Relaxed structures from a DFT study of Co at the Σ11 (332)[1-10] symmetric tilt grain boundary in fcc Cu

They can include metastable forms and reference structures, such as a clean host or a free molecule. Learned potentials proposed many of the starting structures, and made any amorphous part.

A periodic cell (CoCu247, net moment 1.9 μB), relaxed in r2SCAN with the first 40 atoms held:
248
Lattice="10.1135 0 0 5.0567 11.8591 0 0 0 24.1077" pbc="T T T"
Cu 1.264 0.145 0.593
Cu 3.793 0.145 0.593
Cu 6.321 0.145 0.593
Cu 8.849 0.145 0.593
Cu 2.528 2.314 0.646
Cu 5.057 2.314 0.646
Cu 7.585 2.314 0.646
Cu 10.113 2.314 0.646
Cu 3.793 4.415 1.07
Cu 6.321 4.415 1.07
Cu 8.849 4.415 1.07
Cu 11.377 4.415 1.07
Cu 5.057 6.715 1.414
Cu 7.585 6.715 1.414
Cu 10.113 6.715 1.414
Cu 12.641 6.715 1.414
Cu 6.321 8.959 1.498
Cu 8.849 8.959 1.498
Cu 11.377 8.959 1.498
Cu 13.906 8.959 1.498
Cu 3.793 3.03 22.609
Cu 6.321 3.03 22.609
Cu 8.849 3.03 22.609
Cu 11.377 3.03 22.609
Cu 2.528 0.786 22.694
Cu 5.057 0.786 22.694
Cu 7.585 0.786 22.694
Cu 10.113 0.786 22.694
Cu 6.321 10.344 23.037
Cu 8.849 10.344 23.037
Cu 11.377 10.344 23.037
Cu 13.906 10.344 23.037
Cu 3.793 6.074 23.515
Cu 6.321 6.074 23.515
Cu 8.849 6.074 23.515
Cu 11.377 6.074 23.515
Cu 5.057 8.244 23.462
Cu 7.585 8.244 23.462
Cu 10.113 8.244 23.462
Cu 12.641 8.244 23.462
Cu 5.057 10.946 2.364
Cu 7.585 10.946 2.363
Cu 10.113 10.946 2.363
Cu 12.642 10.946 2.363
Cu 1.264 1.304 2.698
Cu 3.792 1.304 2.699
Cu 6.32 1.304 2.699
Cu 8.849 1.304 2.699
Cu 2.528 3.447 2.985
Cu 5.056 3.447 2.985
Cu 7.584 3.447 2.985
Cu 10.112 3.447 2.985
Cu 3.792 5.649 3.296
Cu 6.32 5.648 3.296
Cu 8.849 5.648 3.296
Cu 11.377 5.648 3.294
Cu 5.056 7.881 3.577
Cu 7.584 7.881 3.577
Cu 10.112 7.881 3.576
Cu 12.641 7.881 3.576
Cu 6.319 9.934 4.184
Cu 8.847 9.934 4.183
Cu 11.376 9.934 4.183
Cu 13.904 9.934 4.184
Cu 2.525 0.225 4.617
Cu 5.054 0.225 4.617
Cu 7.583 0.225 4.617
Cu 10.112 0.225 4.617
Cu 1.262 2.404 4.921
Cu 3.791 2.404 4.921
Cu 6.319 2.405 4.921
Cu 8.847 2.404 4.921
Cu 2.527 4.587 5.209
Cu 5.055 4.588 5.21
Cu 7.583 4.588 5.21
Cu 10.112 4.587 5.209
Cu 3.791 6.782 5.516
Cu 6.32 6.783 5.517
Cu 8.849 6.782 5.516
Cu 11.376 6.782 5.514
Cu 5.056 8.895 6.022
Cu 7.584 8.895 6.022
Cu 10.112 8.895 6.022
Cu 12.64 8.894 6.022
Cu 6.319 11.001 6.541
Cu 8.848 11.002 6.538
Cu 11.376 11.002 6.537
Cu 13.904 11.002 6.538
Cu 2.528 1.334 6.847
Cu 5.057 1.334 6.847
Cu 7.584 1.334 6.847
Cu 10.112 1.334 6.847
Cu 3.793 3.518 7.133
Cu 6.321 3.52 7.135
Cu 8.849 3.517 7.134
Cu 11.378 3.517 7.134
Cu 2.529 5.698 7.433
Cu 5.056 5.701 7.437
Cu 7.585 5.701 7.436
Cu 10.113 5.698 7.433
Cu 3.794 7.855 7.856
Cu 6.32 7.857 7.86
Cu 8.846 7.855 7.857
Cu 11.375 7.851 7.859
Cu 5.053 9.903 8.485
Cu 7.584 9.903 8.484
Cu 10.114 9.899 8.482
Cu 12.638 9.899 8.481
Cu 1.262 0.278 8.763
Cu 3.793 0.275 8.765
Cu 6.319 0.273 8.765
Cu 8.846 0.275 8.765
Cu 2.528 2.48 9.07
Cu 5.057 2.477 9.07
Cu 7.582 2.475 9.071
Cu 10.113 2.479 9.07
Cu 3.793 4.622 9.354
Cu 6.319 4.623 9.355
Cu 8.843 4.619 9.354
Cu 11.376 4.625 9.355
Cu 5.056 6.847 9.681
Cu 7.578 6.845 9.681
Cu 10.098 6.832 9.672
Cu 12.648 6.841 9.671
Cu 3.797 8.823 10.576
Cu 6.32 8.826 10.571
Cu 8.844 8.824 10.564
Co 11.376 8.774 10.623
Cu 5.055 11.074 10.646
Cu 7.584 11.074 10.646
Cu 10.113 11.065 10.649
Cu 12.636 11.059 10.648
Cu 1.265 1.523 10.99
Cu 3.792 1.523 10.988
Cu 6.32 1.519 10.992
Cu 8.85 1.521 10.989
Cu 2.524 3.631 11.403
Cu 5.053 3.624 11.404
Cu 7.583 3.623 11.404
Cu 10.114 3.63 11.403
Cu 3.79 5.798 11.455
Cu 6.316 5.793 11.457
Cu 8.841 5.795 11.456
Cu 11.373 5.819 11.452
Cu 6.321 11.721 12.649
Cu 8.847 11.725 12.65
Cu 13.907 11.722 12.649
Cu 5.063 9.553 12.711
Cu 7.586 9.554 12.707
Cu 10.109 9.559 12.718
Cu 12.652 9.556 12.725
Cu 11.378 11.716 12.651
Cu 6.322 7.45 13.121
Cu 3.793 7.451 13.123
Cu 8.852 7.453 13.119
Cu 11.378 7.462 13.127
Cu 1.264 2.909 13.543
Cu 3.791 2.908 13.544
Cu 6.321 2.906 13.544
Cu 8.85 2.908 13.543
Cu 2.523 5.155 13.459
Cu 5.053 5.151 13.463
Cu 7.583 5.151 13.463
Cu 10.113 5.155 13.459
Cu 2.527 0.925 14.418
Cu 5.057 0.924 14.417
Cu 7.586 0.924 14.418
Cu 10.113 0.925 14.417
Cu 6.322 10.563 14.756
Cu 8.848 10.564 14.757
Cu 11.378 10.563 14.761
Cu 13.909 10.564 14.759
Cu 5.057 8.416 15.04
Cu 7.586 8.416 15.038
Cu 10.112 8.417 15.046
Cu 12.644 8.416 15.048
Cu 3.79 6.214 15.348
Cu 6.319 6.214 15.348
Cu 8.848 6.215 15.346
Cu 11.376 6.216 15.348
Cu 2.529 3.983 15.624
Cu 5.058 3.981 15.626
Cu 7.585 3.981 15.626
Cu 10.114 3.983 15.624
Cu 1.264 1.933 16.241
Cu 3.793 1.932 16.24
Cu 6.322 1.93 16.241
Cu 8.85 1.932 16.241
Cu 5.059 11.64 16.672
Cu 7.586 11.64 16.671
Cu 10.114 11.64 16.672
Cu 12.644 11.64 16.672
Cu 6.323 9.457 16.974
Cu 8.85 9.457 16.976
Cu 11.379 9.457 16.978
Cu 13.909 9.457 16.977
Cu 5.056 7.273 17.264
Cu 7.585 7.273 17.263
Cu 10.113 7.272 17.266
Cu 12.641 7.271 17.267
Cu 3.793 5.079 17.57
Cu 6.322 5.079 17.57
Cu 8.85 5.079 17.569
Cu 11.378 5.078 17.57
Cu 2.528 2.97 18.081
Cu 5.057 2.97 18.081
Cu 7.585 2.97 18.081
Cu 10.113 2.97 18.081
Cu 1.263 0.86 18.591
Cu 3.792 0.86 18.591
Cu 6.32 0.859 18.591
Cu 8.848 0.859 18.591
Cu 5.058 10.524 18.898
Cu 7.585 10.524 18.897
Cu 10.113 10.524 18.898
Cu 12.642 10.524 18.898
Cu 3.791 8.34 19.189
Cu 6.319 8.34 19.188
Cu 8.848 8.34 19.188
Cu 11.376 8.34 19.19
Cu 5.056 6.159 19.492
Cu 7.584 6.159 19.491
Cu 10.112 6.158 19.493
Cu 12.641 6.158 19.493
Cu 3.792 4.008 19.921
Cu 6.32 4.008 19.921
Cu 8.849 4.008 19.921
Cu 11.377 4.008 19.922
Cu 2.528 1.956 20.532
Cu 5.056 1.956 20.532
Cu 7.585 1.956 20.532
Cu 10.113 1.956 20.532
Cu 6.322 11.582 20.811
Cu 8.85 11.582 20.811
Cu 11.378 11.582 20.811
Cu 13.907 11.582 20.811
Cu 5.057 9.38 21.122
Cu 7.585 9.38 21.122
Cu 10.113 9.38 21.122
Cu 12.642 9.38 21.123
Cu 3.793 7.236 21.411
Cu 6.321 7.236 21.41
Cu 8.85 7.236 21.41
Cu 11.378 7.236 21.411
Cu 2.529 5.016 21.745
Cu 5.057 5.017 21.744
Cu 7.585 5.017 21.744
Cu 10.113 5.016 21.745

A periodic cell (CoCu247, net moment 1.9 μB), relaxed in r2SCAN with the first 40 atoms held:
248
Lattice="10.1135 0 0 5.0567 11.8591 0 0 0 24.1077" pbc="T T T"
Cu 1.264 0.145 0.593
Cu 3.793 0.145 0.593
Cu 6.321 0.145 0.593
Cu 8.849 0.145 0.593
Cu 2.528 2.314 0.646
Cu 5.057 2.314 0.646
Cu 7.585 2.314 0.646
Cu 10.113 2.314 0.646
Cu 3.793 4.415 1.07
Cu 6.321 4.415 1.07
Cu 8.849 4.415 1.07
Cu 11.377 4.415 1.07
Cu 5.057 6.715 1.414
Cu 7.585 6.715 1.414
Cu 10.113 6.715 1.414
Cu 12.641 6.715 1.414
Cu 6.321 8.959 1.498
Cu 8.849 8.959 1.498
Cu 11.377 8.959 1.498
Cu 13.906 8.959 1.498
Cu 3.793 3.03 22.609
Cu 6.321 3.03 22.609
Cu 8.849 3.03 22.609
Cu 11.377 3.03 22.609
Cu 2.528 0.786 22.694
Cu 5.057 0.786 22.694
Cu 7.585 0.786 22.694
Cu 10.113 0.786 22.694
Cu 6.321 10.344 23.037
Cu 8.849 10.344 23.037
Cu 11.377 10.344 23.037
Cu 13.906 10.344 23.037
Cu 3.793 6.074 23.515
Cu 6.321 6.074 23.515
Cu 8.849 6.074 23.515
Cu 11.377 6.074 23.515
Cu 5.057 8.244 23.462
Cu 7.585 8.244 23.462
Cu 10.113 8.244 23.462
Cu 12.641 8.244 23.462
Cu 5.057 10.947 2.365
Cu 7.585 10.947 2.365
Cu 10.113 10.946 2.364
Cu 12.642 10.946 2.364
Cu 1.264 1.306 2.699
Cu 3.793 1.306 2.698
Cu 6.321 1.306 2.698
Cu 8.849 1.306 2.699
Cu 2.528 3.45 2.985
Cu 5.056 3.45 2.985
Cu 7.585 3.45 2.985
Cu 10.113 3.45 2.985
Cu 3.792 5.652 3.296
Cu 6.321 5.652 3.295
Cu 8.849 5.652 3.296
Cu 11.377 5.652 3.296
Cu 5.056 7.885 3.577
Cu 7.585 7.885 3.576
Cu 10.113 7.885 3.576
Cu 12.641 7.885 3.576
Cu 6.32 9.937 4.187
Cu 8.848 9.937 4.188
Cu 11.376 9.937 4.187
Cu 13.905 9.937 4.187
Cu 2.526 0.229 4.618
Cu 5.055 0.228 4.617
Cu 7.583 0.228 4.617
Cu 10.112 0.229 4.619
Cu 1.262 2.409 4.921
Cu 3.791 2.409 4.92
Cu 6.32 2.409 4.92
Cu 8.848 2.409 4.921
Cu 2.528 4.594 5.209
Cu 5.057 4.594 5.208
Cu 7.585 4.593 5.209
Cu 10.112 4.594 5.209
Cu 3.792 6.788 5.517
Cu 6.321 6.788 5.516
Cu 8.849 6.788 5.517
Cu 11.378 6.788 5.517
Cu 5.056 8.899 6.027
Cu 7.585 8.899 6.027
Cu 10.113 8.899 6.027
Cu 12.641 8.899 6.027
Cu 6.32 11.008 6.542
Cu 8.848 11.008 6.54
Cu 11.377 11.008 6.539
Cu 13.905 11.008 6.54
Cu 2.529 1.343 6.846
Cu 5.058 1.342 6.844
Cu 7.587 1.341 6.845
Cu 10.115 1.342 6.848
Cu 3.795 3.528 7.131
Cu 6.323 3.526 7.132
Cu 8.852 3.526 7.133
Cu 11.379 3.528 7.131
Cu 2.529 5.708 7.437
Cu 5.058 5.709 7.435
Cu 7.586 5.707 7.435
Cu 10.115 5.708 7.436
Cu 3.792 7.86 7.865
Cu 6.32 7.86 7.864
Cu 8.85 7.859 7.864
Cu 11.378 7.86 7.866
Cu 5.056 9.91 8.484
Cu 7.585 9.907 8.481
Cu 10.112 9.909 8.482
Cu 12.641 9.91 8.482
Cu 1.268 0.286 8.769
Cu 3.792 0.285 8.762
Cu 6.322 0.284 8.76
Cu 8.853 0.286 8.763
Cu 2.528 2.49 9.068
Cu 5.058 2.488 9.065
Cu 7.584 2.488 9.065
Cu 10.119 2.488 9.074
Cu 3.793 4.635 9.35
Cu 6.319 4.632 9.353
Cu 8.847 4.633 9.353
Cu 11.376 4.631 9.355
Cu 10.112 6.85 9.686
Cu 5.053 6.853 9.686
Cu 7.582 6.852 9.685
Cu 12.638 6.851 9.688
Cu 3.789 8.833 10.564
Cu 6.318 8.831 10.568
Cu 8.848 8.829 10.565
Cu 11.375 8.831 10.566
Cu 7.588 11.07 10.648
Cu 10.115 11.076 10.644
Cu 12.64 11.078 10.645
Cu 5.056 11.078 10.651
Co 1.264 1.492 11.014
Cu 3.8 1.52 10.98
Cu 6.321 1.522 10.984
Cu 8.839 1.526 10.982
Cu 2.526 3.619 11.395
Cu 5.055 3.625 11.401
Cu 7.577 3.627 11.403
Cu 10.104 3.623 11.404
Cu 3.788 5.792 11.457
Cu 6.316 5.797 11.457
Cu 8.844 5.796 11.458
Cu 11.373 5.791 11.459
Cu 8.845 11.724 12.647
Cu 11.375 11.723 12.648
Cu 13.905 11.727 12.648
Cu 5.052 9.544 12.707
Cu 7.585 9.543 12.707
Cu 10.112 9.553 12.704
Cu 12.641 9.553 12.704
Cu 6.321 11.693 12.671
Cu 3.788 7.447 13.124
Cu 6.318 7.445 13.128
Cu 8.848 7.448 13.125
Cu 11.375 7.45 13.12
Cu 1.261 2.897 13.527
Cu 3.79 2.897 13.534
Cu 6.318 2.9 13.544
Cu 8.846 2.898 13.54
Cu 2.525 5.145 13.462
Cu 5.052 5.145 13.462
Cu 7.581 5.146 13.462
Cu 10.108 5.148 13.463
Cu 2.525 0.921 14.42
Cu 5.054 0.918 14.42
Cu 7.582 0.918 14.42
Cu 10.113 0.92 14.42
Cu 6.318 10.547 14.769
Cu 8.845 10.557 14.752
Cu 11.375 10.557 14.752
Cu 13.905 10.557 14.751
Cu 5.053 8.408 15.042
Cu 7.584 8.408 15.043
Cu 10.112 8.412 15.04
Cu 12.639 8.411 15.039
Cu 3.789 6.207 15.348
Cu 6.317 6.206 15.35
Cu 8.846 6.209 15.35
Cu 11.374 6.208 15.347
Cu 2.526 3.973 15.622
Cu 5.054 3.974 15.624
Cu 7.585 3.975 15.625
Cu 10.113 3.974 15.623
Cu 1.263 1.926 16.245
Cu 3.791 1.925 16.243
Cu 6.319 1.926 16.242
Cu 8.848 1.926 16.243
Cu 5.056 11.634 16.671
Cu 7.585 11.634 16.671
Cu 10.113 11.632 16.669
Cu 12.641 11.633 16.669
Cu 6.321 9.448 16.981
Cu 8.849 9.451 16.974
Cu 11.378 9.452 16.973
Cu 13.906 9.452 16.974
Cu 5.055 7.266 17.265
Cu 7.583 7.266 17.266
Cu 10.112 7.267 17.263
Cu 12.64 7.267 17.263
Cu 3.791 5.073 17.569
Cu 6.32 5.072 17.57
Cu 8.85 5.073 17.57
Cu 11.377 5.074 17.569
Cu 2.527 2.965 18.082
Cu 5.056 2.965 18.082
Cu 7.584 2.965 18.082
Cu 10.112 2.965 18.082
Cu 1.262 0.855 18.591
Cu 3.79 0.854 18.591
Cu 6.319 0.854 18.589
Cu 8.847 0.854 18.59
Cu 5.055 10.52 18.898
Cu 7.584 10.52 18.898
Cu 10.112 10.52 18.897
Cu 12.641 10.52 18.897
Cu 3.79 8.336 19.188
Cu 6.318 8.335 19.191
Cu 8.847 8.336 19.188
Cu 11.375 8.337 19.187
Cu 5.055 6.155 19.492
Cu 7.583 6.155 19.492
Cu 10.112 6.156 19.492
Cu 12.64 6.156 19.491
Cu 3.791 4.005 19.922
Cu 6.32 4.005 19.923
Cu 8.848 4.005 19.922
Cu 11.376 4.005 19.922
Cu 2.527 1.953 20.531
Cu 5.055 1.952 20.531
Cu 7.583 1.953 20.531
Cu 10.112 1.953 20.531
Cu 6.321 11.579 20.812
Cu 8.85 11.579 20.812
Cu 11.378 11.579 20.811
Cu 13.906 11.579 20.811
Cu 5.056 9.378 21.122
Cu 7.585 9.378 21.122
Cu 10.113 9.378 21.122
Cu 12.641 9.378 21.122
Cu 3.792 7.234 21.41
Cu 6.321 7.234 21.411
Cu 8.849 7.234 21.41
Cu 11.377 7.235 21.41
Cu 2.528 5.016 21.744
Cu 5.056 5.016 21.745
Cu 7.585 5.016 21.745
Cu 10.113 5.016 21.744

A periodic cell (CoCu247, net moment 1.9 μB), relaxed in r2SCAN with the first 40 atoms held:
248
Lattice="10.1135 0 0 5.0567 11.8591 0 0 0 24.1077" pbc="T T T"
Cu 1.264 0.145 0.593
Cu 3.793 0.145 0.593
Cu 6.321 0.145 0.593
Cu 8.849 0.145 0.593
Cu 2.528 2.314 0.646
Cu 5.057 2.314 0.646
Cu 7.585 2.314 0.646
Cu 10.113 2.314 0.646
Cu 3.793 4.415 1.07
Cu 6.321 4.415 1.07
Cu 8.849 4.415 1.07
Cu 11.377 4.415 1.07
Cu 5.057 6.715 1.414
Cu 7.585 6.715 1.414
Cu 10.113 6.715 1.414
Cu 12.641 6.715 1.414
Cu 6.321 8.959 1.498
Cu 8.849 8.959 1.498
Cu 11.377 8.959 1.498
Cu 13.906 8.959 1.498
Cu 3.793 3.03 22.609
Cu 6.321 3.03 22.609
Cu 8.849 3.03 22.609
Cu 11.377 3.03 22.609
Cu 2.528 0.786 22.694
Cu 5.057 0.786 22.694
Cu 7.585 0.786 22.694
Cu 10.113 0.786 22.694
Cu 6.321 10.344 23.037
Cu 8.849 10.344 23.037
Cu 11.377 10.344 23.037
Cu 13.906 10.344 23.037
Cu 3.793 6.074 23.515
Cu 6.321 6.074 23.515
Cu 8.849 6.074 23.515
Cu 11.377 6.074 23.515
Cu 5.057 8.244 23.462
Cu 7.585 8.244 23.462
Cu 10.113 8.244 23.462
Cu 12.641 8.244 23.462
Cu 5.056 10.947 2.363
Cu 7.586 10.947 2.363
Cu 10.114 10.946 2.364
Cu 12.642 10.946 2.364
Cu 1.264 1.305 2.698
Cu 3.792 1.305 2.698
Cu 6.321 1.305 2.699
Cu 8.849 1.305 2.698
Cu 2.528 3.448 2.985
Cu 5.056 3.448 2.985
Cu 7.584 3.448 2.985
Cu 10.113 3.448 2.985
Cu 3.792 5.65 3.295
Cu 6.321 5.65 3.296
Cu 8.849 5.65 3.296
Cu 11.377 5.65 3.296
Cu 5.056 7.883 3.576
Cu 7.584 7.883 3.576
Cu 10.113 7.883 3.576
Cu 12.641 7.883 3.576
Cu 6.319 9.937 4.183
Cu 8.848 9.936 4.185
Cu 11.376 9.936 4.185
Cu 13.904 9.936 4.185
Cu 2.526 0.227 4.617
Cu 5.055 0.227 4.618
Cu 7.583 0.227 4.618
Cu 10.112 0.227 4.617
Cu 1.262 2.407 4.92
Cu 3.791 2.407 4.921
Cu 6.319 2.407 4.921
Cu 8.847 2.407 4.921
Cu 2.527 4.59 5.209
Cu 5.056 4.59 5.21
Cu 7.584 4.59 5.21
Cu 10.112 4.59 5.209
Cu 3.793 6.785 5.515
Cu 6.321 6.785 5.516
Cu 8.848 6.785 5.515
Cu 11.377 6.785 5.516
Cu 5.057 8.898 6.022
Cu 7.583 8.898 6.022
Cu 10.112 8.897 6.023
Cu 12.641 8.897 6.024
Cu 6.32 11.005 6.54
Cu 8.848 11.005 6.539
Cu 11.376 11.004 6.54
Cu 13.905 11.005 6.539
Cu 2.528 1.339 6.846
Cu 5.057 1.339 6.847
Cu 7.585 1.339 6.846
Cu 10.113 1.339 6.846
Cu 3.794 3.522 7.134
Cu 6.322 3.523 7.135
Cu 8.85 3.522 7.135
Cu 11.379 3.522 7.133
Cu 2.53 5.703 7.433
Cu 5.058 5.704 7.436
Cu 7.586 5.704 7.436
Cu 10.114 5.703 7.432
Cu 3.795 7.859 7.857
Cu 6.321 7.858 7.86
Cu 8.846 7.859 7.857
Cu 11.377 7.858 7.86
Cu 5.055 9.906 8.483
Cu 7.584 9.906 8.482
Cu 10.112 9.905 8.482
Cu 12.641 9.905 8.483
Cu 1.263 0.282 8.764
Cu 3.792 0.281 8.762
Cu 6.32 0.28 8.762
Cu 8.848 0.281 8.763
Cu 2.529 2.482 9.07
Cu 5.057 2.483 9.071
Cu 7.586 2.483 9.071
Cu 10.114 2.482 9.07
Cu 3.79 4.629 9.354
Cu 6.32 4.628 9.354
Cu 8.85 4.629 9.355
Cu 11.377 4.629 9.355
Cu 5.056 6.85 9.682
Cu 10.107 6.849 9.674
Cu 7.581 6.85 9.682
Cu 12.644 6.851 9.675
Cu 3.789 8.83 10.566
Cu 6.317 8.829 10.569
Cu 8.846 8.83 10.565
Cu 11.374 8.821 10.574
Cu 5.054 11.075 10.645
Cu 7.583 11.075 10.645
Cu 10.112 11.075 10.645
Cu 12.638 11.075 10.645
Cu 1.266 1.523 10.992
Cu 3.794 1.524 10.99
Cu 6.323 1.521 10.989
Cu 8.853 1.524 10.991
Cu 2.526 3.633 11.4
Cu 5.057 3.624 11.403
Cu 7.584 3.624 11.403
Cu 10.115 3.633 11.402
Cu 3.792 5.797 11.457
Cu 6.319 5.794 11.456
Cu 8.845 5.799 11.457
Co 11.376 5.828 11.468
Cu 6.318 11.717 12.649
Cu 8.846 11.72 12.648
Cu 11.375 11.719 12.648
Cu 13.904 11.72 12.648
Cu 5.053 9.549 12.706
Cu 7.583 9.549 12.706
Cu 10.109 9.554 12.707
Cu 12.641 9.553 12.707
Cu 3.783 7.448 13.127
Cu 6.317 7.45 13.121
Cu 8.85 7.448 13.127
Cu 11.373 7.464 13.145
Cu 1.264 2.905 13.54
Cu 3.793 2.903 13.543
Cu 6.32 2.905 13.544
Cu 8.847 2.902 13.544
Cu 2.527 5.145 13.468
Cu 10.108 5.145 13.469
Cu 5.054 5.151 13.463
Cu 7.582 5.152 13.463
Cu 2.526 0.921 14.417
Cu 5.055 0.92 14.417
Cu 7.583 0.92 14.417
Cu 10.112 0.921 14.417
Cu 6.318 10.559 14.754
Cu 8.845 10.559 14.754
Cu 11.375 10.558 14.754
Cu 13.904 10.559 14.754
Cu 5.054 8.413 15.04
Cu 7.582 8.413 15.04
Cu 10.108 8.417 15.05
Cu 12.642 8.417 15.05
Cu 6.318 6.213 15.349
Cu 3.79 6.211 15.351
Cu 8.846 6.211 15.351
Cu 11.375 6.211 15.354
Cu 2.528 3.977 15.631
Cu 5.055 3.979 15.625
Cu 7.585 3.979 15.625
Cu 10.113 3.977 15.631
Cu 1.263 1.927 16.241
Cu 3.792 1.928 16.24
Cu 6.32 1.929 16.24
Cu 8.848 1.927 16.24
Cu 5.056 11.636 16.67
Cu 7.585 11.636 16.67
Cu 10.113 11.636 16.669
Cu 12.641 11.636 16.669
Cu 6.321 9.454 16.975
Cu 8.848 9.455 16.977
Cu 11.377 9.456 16.978
Cu 13.907 9.455 16.977
Cu 5.055 7.271 17.265
Cu 7.583 7.271 17.265
Cu 10.111 7.27 17.268
Cu 12.64 7.27 17.268
Cu 3.792 5.077 17.572
Cu 6.321 5.077 17.57
Cu 8.849 5.077 17.572
Cu 11.378 5.076 17.573
Cu 2.527 2.966 18.082
Cu 5.055 2.967 18.08
Cu 7.584 2.967 18.08
Cu 10.112 2.966 18.082
Cu 1.262 0.856 18.589
Cu 3.791 0.857 18.589
Cu 6.319 0.857 18.59
Cu 8.847 0.857 18.589
Cu 5.056 10.522 18.898
Cu 7.584 10.522 18.898
Cu 10.112 10.523 18.898
Cu 12.641 10.523 18.898
Cu 3.79 8.339 19.189
Cu 6.318 8.339 19.188
Cu 8.846 8.339 19.19
Cu 11.375 8.339 19.19
Cu 5.055 6.158 19.493
Cu 7.583 6.158 19.492
Cu 10.112 6.157 19.494
Cu 12.64 6.157 19.494
Cu 3.791 4.006 19.922
Cu 6.32 4.006 19.921
Cu 8.848 4.006 19.922
Cu 11.376 4.006 19.922
Cu 2.527 1.954 20.531
Cu 5.055 1.954 20.531
Cu 7.584 1.954 20.53
Cu 10.112 1.954 20.531
Cu 6.321 11.581 20.811
Cu 8.85 11.581 20.811
Cu 11.378 11.581 20.811
Cu 13.906 11.581 20.811
Cu 5.056 9.38 21.122
Cu 7.584 9.38 21.122
Cu 10.113 9.38 21.122
Cu 12.642 9.38 21.123
Cu 3.793 7.236 21.411
Cu 6.321 7.236 21.41
Cu 8.849 7.236 21.411
Cu 11.378 7.236 21.411
Cu 2.528 5.016 21.745
Cu 5.057 5.016 21.744
Cu 7.585 5.016 21.744
Cu 10.113 5.016 21.745
